Relaxed structures: Fm-3m Co(100) on Fm-3m Pd(100)

5 cells of Co(100) on 4 of Pd(100), with [031] along [011]; the film is strained by −0.5% and −0.5% in the plane and +0.5% along its normal. The learned potential PET-MAD placed the film on the substrate, for up to three pairs of terminations. DFT then relaxed up to 6 Å on each side of the interface, with the rest of the substrate held and the rest of the film rigid, and the same atoms of each slab alone.

The strained slab of Fm-3m Co(100) alone (Co35), relaxed in r2SCAN+rVV10:
35
Lattice="5.5115 0 0 0 5.5115 0 0 0 24" pbc="T T F"
Co 3.031 0.82 6.767
Co 5.235 1.922 6.767
Co 1.929 3.024 6.767
Co 4.133 4.127 6.767
Co 0.826 5.229 6.767
Co 4.684 0.268 8.475
Co 1.377 1.371 8.475
Co 3.582 2.473 8.475
Co 0.275 3.575 8.475
Co 2.48 4.678 8.475
Co 3.031 0.82 10.246
Co 5.235 1.922 10.246
Co 1.929 3.024 10.246
Co 4.133 4.127 10.246
Co 0.826 5.229 10.246
Co 4.684 0.268 12
Co 1.377 1.371 12
Co 3.582 2.473 12
Co 0.275 3.575 12
Co 2.48 4.678 12
Co 3.031 0.82 13.76
Co 5.235 1.922 13.76
Co 1.929 3.024 13.76
Co 4.133 4.127 13.76
Co 0.826 5.229 13.76
Co 4.684 0.268 15.52
Co 1.377 1.371 15.52
Co 3.582 2.473 15.52
Co 0.275 3.575 15.52
Co 2.48 4.678 15.52
Co 3.031 0.82 17.281
Co 5.235 1.922 17.281
Co 1.929 3.024 17.281
Co 4.133 4.127 17.281
Co 0.826 5.229 17.281
